Relaxed structures: RaTe

In RaTe, a fraction x of the Ra atoms was replaced by Ba. Every composition used one cell of 8 atoms with 4 of these sites, and the atoms and the lattice relaxed.

RaTe (Fm-3m), relaxed in HSE06:
{"group": "Fm-3m", "cell": {"a": 7.24}, "sites": [["Ra", "4a", 0, 0, 0], ["Te", "4b", 0, 0, 0.5]]}

RaTe (Fm-3m), relaxed in PBEsol:
{"group": "Fm-3m", "cell": {"a": 7.143}, "sites": [["Ra", "4a", 0, 0, 0], ["Te", "4b", 0, 0, 0.5]]}

RaTe (Fm-3m), relaxed in r2SCAN+rVV10:
{"group": "Fm-3m", "cell": {"a": 7.215}, "sites": [["Ra", "4a", 0, 0, 0], ["Te", "4b", 0, 0, 0.5]]}

RaTe (Fm-3m), relaxed in HSEsol+SOC:
{"group": "Fm-3m", "cell": {"a": 7.15}, "sites": [["Ra", "4a", 0, 0, 0], ["Te", "4b", 0, 0, 0.5]]}

BaRa3Te4 (Pm-3m), relaxed in PBEsol:
{"group": "Pm-3m", "cell": {"a": 7.097}, "sites": [["Ba", "1a", 0, 0, 0], ["Ra", "3c", 0, 0.5, 0.5], ["Te", "1b", 0.5, 0.5, 0.5], ["Te", "3d", 0, 0, 0.5]]}

BaRa3Te4 (Pm-3m), relaxed in r2SCAN:
{"group": "Pm-3m", "cell": {"a": 7.219}, "sites": [["Ba", "1a", 0, 0, 0], ["Ra", "3c", 0, 0.5, 0.5], ["Te", "1b", 0.5, 0.5, 0.5], ["Te", "3d", 0, 0, 0.5]]}

BaRa3Te4 (Pm-3m), relaxed in r2SCAN+rVV10:
{"group": "Pm-3m", "cell": {"a": 7.169}, "sites": [["Ba", "1a", 0, 0, 0], ["Ra", "3c", 0, 0.5, 0.5], ["Te", "1b", 0.5, 0.5, 0.5], ["Te", "3d", 0, 0, 0.5]]}

BaRa3Te4 (Pm-3m), relaxed in HSEsol+SOC:
{"group": "Pm-3m", "cell": {"a": 7.106}, "sites": [["Ba", "1a", 0, 0, 0], ["Ra", "3c", 0, 0.5, 0.5], ["Te", "1b", 0.5, 0.5, 0.5], ["Te", "3d", 0, 0, 0.5]]}

Ba3RaTe4 (Pm-3m), relaxed in HSE06:
{"group": "Pm-3m", "cell": {"a": 7.097}, "sites": [["Ba", "3c", 0, 0.5, 0.5], ["Ra", "1a", 0, 0, 0], ["Te", "1b", 0.5, 0.5, 0.5], ["Te", "3d", 0, 0, 0.5]]}

Ba3RaTe4 (Pm-3m), relaxed in PBEsol:
{"group": "Pm-3m", "cell": {"a": 6.996}, "sites": [["Ba", "3c", 0, 0.5, 0.5], ["Ra", "1a", 0, 0, 0], ["Te", "1b", 0.5, 0.5, 0.5], ["Te", "3d", 0, 0, 0.5]]}

Ba3RaTe4 (Pm-3m), relaxed in r2SCAN:
{"group": "Pm-3m", "cell": {"a": 7.118}, "sites": [["Ba", "3c", 0, 0.5, 0.5], ["Ra", "1a", 0, 0, 0], ["Te", "1b", 0.5, 0.5, 0.5], ["Te", "3d", 0, 0, 0.5]]}

Ba3RaTe4 (Pm-3m), relaxed in r2SCAN+rVV10:
{"group": "Pm-3m", "cell": {"a": 7.07}, "sites": [["Ba", "3c", 0, 0.5, 0.5], ["Ra", "1a", 0, 0, 0], ["Te", "1b", 0.5, 0.5, 0.5], ["Te", "3d", 0, 0, 0.5]]}

Ba3RaTe4 (Pm-3m), relaxed in HSEsol+SOC:
{"group": "Pm-3m", "cell": {"a": 7.013}, "sites": [["Ba", "3c", 0, 0.5, 0.5], ["Ra", "1a", 0, 0, 0], ["Te", "1b", 0.5, 0.5, 0.5], ["Te", "3d", 0, 0, 0.5]]}

BaTe (Fm-3m), relaxed in r2SCAN+rVV10:
{"group": "Fm-3m", "cell": {"a": 7.017}, "sites": [["Ba", "4a", 0, 0, 0], ["Te", "4b", 0, 0, 0.5]]}

BaTe (Fm-3m), relaxed in HSEsol+SOC:
{"group": "Fm-3m", "cell": {"a": 6.962}, "sites": [["Ba", "4a", 0, 0, 0], ["Te", "4b", 0, 0, 0.5]]}
